Relaxed structures from a DFT study of H at the Σ3 (112)[1-10] symmetric tilt grain boundary in bcc Mo

They can include metastable forms and reference structures, such as a clean host or a free molecule. Learned potentials proposed many of the starting structures, and made any amorphous part.

A slab (HMo120), relaxed in r2SCAN with the first 18 atoms held:
121
Lattice="8.9117 0 0 4.4559 8.186 0 0 0 37.14" pbc="T T F"
Mo 4.454 2.361 16.59
Mo 8.91 2.361 16.59
Mo 4.454 5.09 16.59
Mo 8.91 5.09 16.59
Mo 4.454 7.818 16.59
Mo 8.91 7.818 16.59
Mo 2.226 0.507 17.919
Mo 6.682 0.507 17.919
Mo 2.226 3.236 17.919
Mo 6.682 3.236 17.919
Mo 6.682 5.965 17.919
Mo 11.138 5.965 17.919
Mo 4.454 2.205 19.281
Mo 8.91 2.205 19.281
Mo 4.454 4.934 19.281
Mo 8.91 4.934 19.281
Mo 4.454 7.663 19.281
Mo 8.91 7.663 19.281
H 4.446 7.317 5.135
Mo 4.453 5.945 6.441
Mo 4.452 0.456 6.522
Mo 8.909 0.459 6.486
Mo 4.453 3.241 6.51
Mo 8.908 3.21 6.517
Mo 8.909 5.94 6.52
Mo 2.227 1.4 7.587
Mo 6.678 1.399 7.587
Mo 6.67 4.137 7.586
Mo 11.146 4.137 7.585
Mo 6.671 6.858 7.591
Mo 11.146 6.858 7.591
Mo 4.454 2.394 8.881
Mo 8.91 2.392 8.882
Mo 4.455 5.092 8.909
Mo 8.91 5.122 8.883
Mo 4.454 7.841 8.87
Mo 8.91 7.847 8.883
Mo 2.225 0.547 10.155
Mo 6.684 0.547 10.155
Mo 2.223 3.271 10.16
Mo 6.686 3.271 10.16
Mo 6.679 5.999 10.156
Mo 11.142 5.999 10.155
Mo 8.91 1.448 11.487
Mo 4.455 1.451 11.484
Mo 4.455 4.184 11.475
Mo 8.911 4.179 11.488
Mo 4.454 6.913 11.486
Mo 8.91 6.908 11.486
Mo 2.227 2.342 12.752
Mo 6.681 2.342 12.751
Mo 6.681 5.07 12.753
Mo 11.139 5.07 12.753
Mo 6.682 7.798 12.751
Mo 11.138 7.798 12.751
Mo 4.454 0.535 14.035
Mo 8.91 0.537 14.035
Mo 4.454 3.262 14.04
Mo 8.91 3.264 14.036
Mo 4.454 5.992 14.032
Mo 8.91 5.993 14.036
Mo 2.226 1.45 15.312
Mo 6.683 1.45 15.312
Mo 6.682 4.18 15.312
Mo 11.139 4.18 15.312
Mo 6.682 6.908 15.312
Mo 11.138 6.908 15.312
Mo 2.226 1.326 20.534
Mo 6.682 1.326 20.534
Mo 2.226 4.055 20.534
Mo 6.683 4.055 20.534
Mo 6.682 6.783 20.534
Mo 11.139 6.783 20.534
Mo 4.455 0.399 21.832
Mo 8.911 0.399 21.832
Mo 4.455 3.127 21.832
Mo 8.911 3.127 21.832
Mo 4.455 5.856 21.832
Mo 8.911 5.856 21.832
Mo 2.227 2.228 23.103
Mo 6.683 2.228 23.103
Mo 6.683 4.956 23.103
Mo 11.139 4.956 23.103
Mo 6.683 7.685 23.103
Mo 11.139 7.685 23.103
Mo 4.456 1.305 24.397
Mo 8.912 1.305 24.397
Mo 4.456 4.033 24.397
Mo 8.912 4.033 24.397
Mo 4.456 6.762 24.397
Mo 8.912 6.762 24.397
Mo 2.228 0.41 25.66
Mo 6.684 0.41 25.661
Mo 2.228 3.138 25.661
Mo 6.684 3.138 25.661
Mo 6.684 5.867 25.66
Mo 11.139 5.867 25.66
Mo 4.455 2.237 26.988
Mo 8.911 2.237 26.988
Mo 4.455 4.965 26.988
Mo 8.911 4.965 26.988
Mo 4.455 7.694 26.988
Mo 8.911 7.694 26.988
Mo 2.228 1.354 28.266
Mo 6.684 1.354 28.266
Mo 2.228 4.082 28.266
Mo 6.684 4.082 28.266
Mo 6.684 6.811 28.266
Mo 11.14 6.811 28.266
Mo 4.455 0.37 29.558
Mo 8.911 0.369 29.558
Mo 4.455 3.098 29.558
Mo 8.911 3.098 29.557
Mo 4.455 5.827 29.557
Mo 8.911 5.827 29.558
Mo 2.228 2.175 30.635
Mo 6.684 2.175 30.635
Mo 6.684 4.903 30.635
Mo 11.14 4.903 30.635
Mo 6.684 7.632 30.635
Mo 11.14 7.632 30.635

A slab (HMo120), relaxed in r2SCAN with the first 18 atoms held:
121
Lattice="8.9117 0 0 4.4559 8.186 0 0 0 37.14" pbc="T T F"
Mo 4.454 2.361 16.59
Mo 8.91 2.361 16.59
Mo 4.454 5.09 16.59
Mo 8.91 5.09 16.59
Mo 4.454 7.818 16.59
Mo 8.91 7.818 16.59
Mo 2.226 0.507 17.919
Mo 6.682 0.507 17.919
Mo 2.226 3.236 17.919
Mo 6.682 3.236 17.919
Mo 6.682 5.965 17.919
Mo 11.138 5.965 17.919
Mo 4.454 2.205 19.281
Mo 8.91 2.205 19.281
Mo 4.454 4.934 19.281
Mo 8.91 4.934 19.281
Mo 4.454 7.663 19.281
Mo 8.91 7.663 19.281
Mo 4.452 0.481 6.511
Mo 8.908 0.481 6.511
Mo 4.452 3.21 6.511
Mo 8.908 3.21 6.511
Mo 4.452 5.939 6.511
Mo 8.908 5.938 6.511
Mo 2.224 1.406 7.586
Mo 6.68 1.406 7.586
Mo 6.68 4.135 7.586
Mo 11.136 4.135 7.586
Mo 6.68 6.863 7.586
Mo 11.136 6.863 7.586
Mo 4.454 2.391 8.879
Mo 8.91 2.391 8.879
Mo 4.454 5.12 8.879
Mo 8.91 5.12 8.879
Mo 4.454 7.849 8.879
Mo 8.91 7.849 8.879
Mo 2.226 0.546 10.158
Mo 6.682 0.546 10.158
Mo 2.226 3.275 10.158
Mo 6.682 3.275 10.158
Mo 6.682 6.003 10.158
Mo 11.138 6.003 10.158
Mo 4.454 1.45 11.486
Mo 8.91 1.45 11.486
Mo 4.454 4.179 11.486
Mo 8.91 4.179 11.486
Mo 4.454 6.907 11.486
Mo 8.91 6.907 11.486
Mo 2.226 2.341 12.752
Mo 6.682 2.341 12.752
Mo 6.682 5.07 12.752
Mo 11.138 5.07 12.752
Mo 6.682 7.798 12.752
Mo 11.138 7.798 12.752
Mo 4.454 0.536 14.034
Mo 8.91 0.536 14.034
Mo 4.454 3.264 14.034
Mo 8.91 3.264 14.034
Mo 4.454 5.993 14.034
Mo 8.91 5.993 14.034
Mo 2.226 1.451 15.311
Mo 6.682 1.451 15.311
Mo 6.682 4.18 15.311
Mo 11.138 4.18 15.311
Mo 6.682 6.908 15.311
Mo 11.138 6.908 15.311
Mo 2.227 1.325 20.534
Mo 6.683 1.325 20.534
Mo 2.227 4.054 20.534
Mo 6.683 4.054 20.533
Mo 6.683 6.783 20.534
Mo 11.139 6.783 20.533
Mo 4.456 0.398 21.832
Mo 8.912 0.398 21.832
Mo 4.456 3.126 21.832
Mo 8.911 3.127 21.832
Mo 4.455 5.855 21.832
Mo 8.912 5.854 21.831
Mo 2.228 2.227 23.104
Mo 6.685 2.227 23.103
Mo 6.685 4.955 23.103
Mo 11.14 4.955 23.104
Mo 6.684 7.683 23.102
Mo 11.14 7.684 23.102
Mo 4.457 1.304 24.396
Mo 8.913 1.304 24.397
Mo 4.458 4.03 24.396
Mo 8.914 4.031 24.399
Mo 4.458 6.759 24.397
Mo 8.913 6.76 24.397
Mo 2.229 0.409 25.662
Mo 6.685 0.407 25.658
Mo 2.229 3.135 25.661
Mo 6.688 3.136 25.662
Mo 6.685 5.863 25.661
Mo 11.142 5.864 25.66
Mo 4.456 2.231 26.986
Mo 8.911 2.234 26.996
Mo 4.458 4.96 26.986
Mo 8.916 4.961 26.991
Mo 4.459 7.693 26.986
Mo 8.918 7.686 26.984
Mo 2.236 1.339 28.261
Mo 6.686 1.354 28.266
Mo 2.227 4.079 28.269
Mo 6.686 4.077 28.269
Mo 6.686 6.806 28.26
Mo 11.15 6.811 28.258
Mo 4.461 0.363 29.549
Mo 8.905 5.838 29.549
Mo 8.917 0.369 29.557
Mo 4.446 3.089 29.559
Mo 8.902 3.092 29.594
Mo 4.467 5.831 29.553
Mo 6.667 2.176 30.637
Mo 6.663 4.901 30.636
Mo 11.121 4.919 30.629
Mo 6.687 7.636 30.636
Mo 11.151 7.623 30.633
Mo 2.249 2.139 30.652
H 10.002 3.468 31.395

A slab (HMo120), relaxed in r2SCAN with the first 18 atoms held:
121
Lattice="8.9117 0 0 4.4559 8.186 0 0 0 37.14" pbc="T T F"
Mo 4.454 2.361 16.59
Mo 8.91 2.361 16.59
Mo 4.454 5.09 16.59
Mo 8.91 5.09 16.59
Mo 4.454 7.818 16.59
Mo 8.91 7.818 16.59
Mo 2.226 0.507 17.919
Mo 6.682 0.507 17.919
Mo 2.226 3.236 17.919
Mo 6.682 3.236 17.919
Mo 6.682 5.965 17.919
Mo 11.138 5.965 17.919
Mo 4.454 2.205 19.281
Mo 8.91 2.205 19.281
Mo 4.454 4.934 19.281
Mo 8.91 4.934 19.281
Mo 4.454 7.663 19.281
Mo 8.91 7.663 19.281
H 2.254 0.175 6.136
Mo 4.441 0.477 6.51
Mo 8.917 0.478 6.509
Mo 4.467 3.217 6.509
Mo 8.894 3.219 6.509
Mo 4.442 5.918 6.507
Mo 8.919 5.918 6.506
Mo 2.224 1.429 7.583
Mo 6.683 1.401 7.573
Mo 6.68 4.137 7.585
Mo 11.136 4.15 7.585
Mo 6.678 6.848 7.574
Mo 11.136 6.873 7.576
Mo 4.456 2.396 8.878
Mo 8.907 2.396 8.878
Mo 4.449 5.12 8.88
Mo 8.915 5.12 8.88
Mo 4.452 7.851 8.876
Mo 8.911 7.852 8.876
Mo 6.682 0.547 10.157
Mo 2.226 0.552 10.159
Mo 2.226 3.275 10.159
Mo 6.682 3.276 10.159
Mo 6.682 6.003 10.151
Mo 11.138 6.005 10.157
Mo 4.455 1.451 11.485
Mo 8.91 1.451 11.485
Mo 4.454 4.18 11.486
Mo 8.909 4.179 11.487
Mo 4.454 6.908 11.486
Mo 8.909 6.908 11.486
Mo 2.225 2.342 12.753
Mo 6.681 2.34 12.753
Mo 6.681 5.07 12.752
Mo 11.137 5.071 12.751
Mo 6.681 7.799 12.75
Mo 11.137 7.8 12.752
Mo 4.453 0.536 14.034
Mo 8.91 0.536 14.034
Mo 4.454 3.265 14.035
Mo 8.91 3.265 14.035
Mo 4.454 5.995 14.034
Mo 8.91 5.994 14.034
Mo 2.226 1.45 15.311
Mo 6.682 1.451 15.311
Mo 6.682 4.18 15.311
Mo 11.138 4.18 15.311
Mo 6.682 6.909 15.311
Mo 11.138 6.909 15.311
Mo 2.227 1.326 20.534
Mo 6.683 1.326 20.534
Mo 2.227 4.055 20.534
Mo 6.683 4.055 20.534
Mo 6.683 6.783 20.534
Mo 11.138 6.783 20.534
Mo 4.455 0.399 21.832
Mo 8.911 0.399 21.832
Mo 4.455 3.127 21.832
Mo 8.911 3.127 21.832
Mo 4.455 5.856 21.832
Mo 8.911 5.856 21.832
Mo 2.228 2.228 23.104
Mo 6.684 2.228 23.104
Mo 6.684 4.957 23.104
Mo 11.139 4.957 23.104
Mo 6.684 7.685 23.104
Mo 11.14 7.685 23.104
Mo 4.456 1.305 24.398
Mo 8.912 1.305 24.398
Mo 4.456 4.033 24.398
Mo 8.912 4.033 24.398
Mo 4.456 6.762 24.398
Mo 8.912 6.762 24.398
Mo 2.228 0.41 25.661
Mo 6.684 0.41 25.661
Mo 2.228 3.138 25.661
Mo 6.684 3.139 25.661
Mo 6.684 5.867 25.661
Mo 11.14 5.867 25.661
Mo 4.456 2.237 26.989
Mo 8.912 2.237 26.989
Mo 4.456 4.965 26.989
Mo 8.912 4.965 26.989
Mo 4.456 7.694 26.989
Mo 8.912 7.694 26.989
Mo 2.228 1.354 28.266
Mo 6.684 1.354 28.266
Mo 2.229 4.082 28.266
Mo 6.684 4.082 28.266
Mo 6.684 6.811 28.266
Mo 11.14 6.811 28.266
Mo 4.456 0.37 29.558
Mo 8.912 0.37 29.558
Mo 4.456 3.098 29.558
Mo 8.912 3.098 29.558
Mo 4.456 5.827 29.558
Mo 8.912 5.827 29.558
Mo 2.229 2.175 30.636
Mo 6.684 2.175 30.636
Mo 6.684 4.903 30.636
Mo 11.14 4.903 30.636
Mo 6.684 7.632 30.636
Mo 11.14 7.632 30.636
